Relaxed structures: Zr2ZnN

Films of Zr2ZnN with (001) faces were cut to different thicknesses. Each has the bulk's composition, and bare surfaces. Indices refer to the conventional cell of the ordered crystal (Cmcm). The in-plane lattice was held at the bulk's, and all atoms relaxed.

The (001) surface of Zr2ZnN (Cmcm), 4.4 Å film, relaxed in r2SCAN:
8
Lattice="8.7141 -0.0006 0 -0.6189 3.226 0 0 0 15.2122" pbc="T T F"
N 5.109 0.98 6.429
Zn 0.294 1.729 6.422
Zr 3.311 2.308 6.503
Zr 6.262 2.874 6.8
Zr 1.833 0.352 8.412
Zr 4.784 0.918 8.709
Zn 7.801 1.497 8.791
N 2.987 2.245 8.784

The (001) surface of Zr2ZnN (Cmcm), 4.4 Å film, relaxed in PBEsol:
8
Lattice="8.6203 -0.0001 0 -0.612 3.1902 0 0 0 15.2122" pbc="T T F"
Zn 0.343 1.72 6.338
N 5.098 0.978 6.471
Zr 3.33 2.293 6.483
Zr 6.245 2.852 6.878
Zr 1.764 0.338 8.334
Zr 4.679 0.898 8.73
N 2.91 2.212 8.741
Zn 7.665 1.471 8.874

The (001) surface of Zr2ZnN (Cmcm), 6.6 Å film, relaxed in r2SCAN:
12
Lattice="8.7141 -0.0006 0 -0.6189 3.226 0 0 0 17.4244" pbc="T T F"
N 5.081 0.975 6.373
Zn 0.328 1.735 6.513
Zr 3.274 2.3 6.551
Zr 6.263 2.874 6.67
Zr 1.787 0.343 8.712
Zr 4.892 0.938 8.712
Zn 7.762 1.489 8.712
N 3.037 2.255 8.712
Zr 6.263 2.874 10.754
Zn 0.328 1.735 10.912
Zr 3.274 2.3 10.873
N 5.081 0.975 11.051

The (001) surface of Zr2ZnN (Cmcm), 6.6 Å film, relaxed in PBEsol:
12
Lattice="8.6203 -0.0001 0 -0.612 3.1902 0 0 0 17.4244" pbc="T T F"
N 5.031 0.965 6.39
Zn 0.351 1.721 6.516
Zr 3.249 2.277 6.557
Zr 6.205 2.844 6.686
Zr 1.733 0.333 8.712
Zr 4.818 0.924 8.712
Zn 7.648 1.467 8.712
N 2.99 2.227 8.712
Zr 6.205 2.844 10.739
Zn 0.351 1.721 10.908
Zr 3.249 2.277 10.868
N 5.031 0.965 11.034

The (001) surface of Zr2ZnN (Cmcm), 8.8 Å film, relaxed in r2SCAN:
16
Lattice="8.7141 -0.0006 0 -0.6189 3.226 0 0 0 19.6367" pbc="T T F"
N 5.062 0.971 6.382
Zn 0.31 1.732 6.515
Zr 3.264 2.298 6.519
Zr 6.242 2.87 6.704
Zr 1.77 0.34 8.664
Zr 4.872 0.935 8.737
N 3.019 2.251 8.68
Zn 7.723 1.482 8.771
Zn 0.372 1.744 10.866
Zr 3.223 2.291 10.899
N 5.077 0.974 10.957
Zr 6.325 2.886 10.972
Zr 1.853 0.356 12.933
Zr 4.832 0.927 13.118
Zn 7.785 1.494 13.122
N 3.033 2.254 13.254

The (001) surface of Zr2ZnN (Cmcm), 8.8 Å film, relaxed in PBEsol:
16
Lattice="8.6203 -0.0001 0 -0.612 3.1902 0 0 0 19.6367" pbc="T T F"
N 5.021 0.963 6.402
Zn 0.336 1.718 6.524
Zr 3.242 2.276 6.525
Zr 6.186 2.841 6.722
Zr 1.74 0.334 8.672
Zr 4.81 0.923 8.74
N 2.978 2.225 8.685
Zn 7.628 1.463 8.773
Zn 0.38 1.727 10.863
Zr 3.199 2.267 10.896
N 5.03 0.965 10.951
Zr 6.269 2.856 10.964
Zr 1.822 0.35 12.914
Zr 4.766 0.914 13.112
Zn 7.672 1.472 13.112
N 2.987 2.227 13.235
